Relaxed structures: I4/mmm In(001) on P42/mnm MgSb2O6(100)

4 cells of In(001) on 1 of MgSb2O6(100), with [110] along [010]; the film is strained by −0.6% and −1.1% in the plane and +2.1% along its normal. The learned potential PET-MAD placed the film on the substrate, for up to three pairs of terminations. DFT then relaxed up to 6 Å on each side of the interface, with the rest of the substrate held and the rest of the film rigid, and the same atoms of each slab alone.

The interface (In20Mg8O48Sb16), relaxed in r2SCAN+rVV10:
92
Lattice="4.6503 0 0 0 9.2538 0 0 0 43.2" pbc="T T F"
O 2.917 2.961 6.791
O 2.921 6.292 6.791
O 3.145 0 6.921
Mg 2.368 4.627 7.764
Sb 2.409 1.557 7.899
Sb 2.41 7.695 7.899
O 1.311 0 8.624
O 1.269 3.017 8.736
O 1.268 6.237 8.735
O 3.696 4.627 9.341
O 3.679 1.556 9.375
O 3.677 7.698 9.376
Sb 4.636 3.082 10.226
Sb 4.635 6.173 10.226
Mg 0.024 0 10.254
O 0.942 1.589 11.137
O 0.886 4.628 11.104
O 0.942 7.665 11.137
O 3.221 0.001 11.691
O 3.256 3.043 11.654
O 3.256 6.211 11.655
Sb 2.325 1.55 12.57
Mg 2.325 4.627 12.57
Sb 2.325 7.703 12.57
O 1.437 0 13.458
O 1.404 3.041 13.491
O 1.404 6.212 13.491
O 3.729 1.585 13.974
O 3.762 4.627 14.007
O 3.729 7.668 13.974
Mg 0 0 14.895
Sb 0 3.076 14.895
Sb 0 6.177 14.895
O 0.921 1.585 15.816
O 0.888 4.627 15.783
O 0.921 7.668 15.816
O 3.213 0 16.332
O 3.246 3.041 16.299
O 3.246 6.212 16.299
Sb 2.325 1.55 17.22
Mg 2.325 4.627 17.22
Sb 2.325 7.703 17.22
O 1.437 0 18.108
O 1.404 3.041 18.141
O 1.404 6.212 18.141
O 3.729 1.585 18.624
O 3.729 7.668 18.624
O 3.762 4.627 18.657
Mg 0 0 19.545
Sb 0 3.076 19.545
Sb 0 6.177 19.545
O 0.883 4.629 20.449
O 0.904 1.604 20.485
O 0.906 7.65 20.487
O 3.187 0.009 20.908
O 3.224 3.059 20.938
O 3.238 6.201 20.948
Sb 2.361 7.712 21.834
Sb 2.339 1.565 21.854
Mg 2.3 4.624 21.949
O 1.477 9.249 22.683
O 1.441 2.985 22.936
O 1.487 6.294 22.934
O 3.751 1.478 23.213
O 3.927 4.632 23.189
O 3.742 7.775 23.255
Mg 0.164 0.023 24.028
Sb 4.588 6.25 24.233
Sb 4.531 3.034 24.275
O 0.897 1.496 25.267
O 1.076 4.273 25.527
O 0.847 8.019 25.45
In 2.463 2.711 26.298
In 2.461 7.177 26.667
In 0.142 0.251 26.96
In 4.644 4.897 27.379
In 2.505 0.423 28.907
In 0.172 2.522 29.388
In 2.338 4.906 29.487
In 0.189 7.386 29.462
In 0.066 0.333 31.777
In 2.391 2.647 31.777
In 0.066 4.96 31.777
In 2.391 7.274 31.777
In 2.39 0.327 34.148
In 0.065 2.641 34.148
In 2.39 4.954 34.148
In 0.065 7.268 34.148
In 0.065 0.331 36.535
In 2.39 2.644 36.535
In 0.065 4.958 36.535
In 2.39 7.271 36.535

The strained slab of I4/mmm In(001) alone (In20), relaxed in r2SCAN+rVV10:
20
Lattice="4.6503 0 0 0 9.2538 0 0 0 23.04" pbc="T T F"
In 0.156 0.384 6.762
In 2.481 2.697 6.762
In 0.156 5.011 6.762
In 2.481 7.324 6.762
In 2.481 0.382 9.15
In 0.156 2.696 9.15
In 2.481 5.009 9.15
In 0.156 7.323 9.15
In 0.157 0.384 11.52
In 2.482 2.697 11.52
In 0.157 5.011 11.52
In 2.482 7.324 11.52
In 2.482 0.378 13.891
In 0.157 2.691 13.891
In 2.482 5.005 13.891
In 0.157 7.318 13.891
In 0.157 0.382 16.278
In 2.482 2.695 16.278
In 0.157 5.009 16.278
In 2.482 7.322 16.278
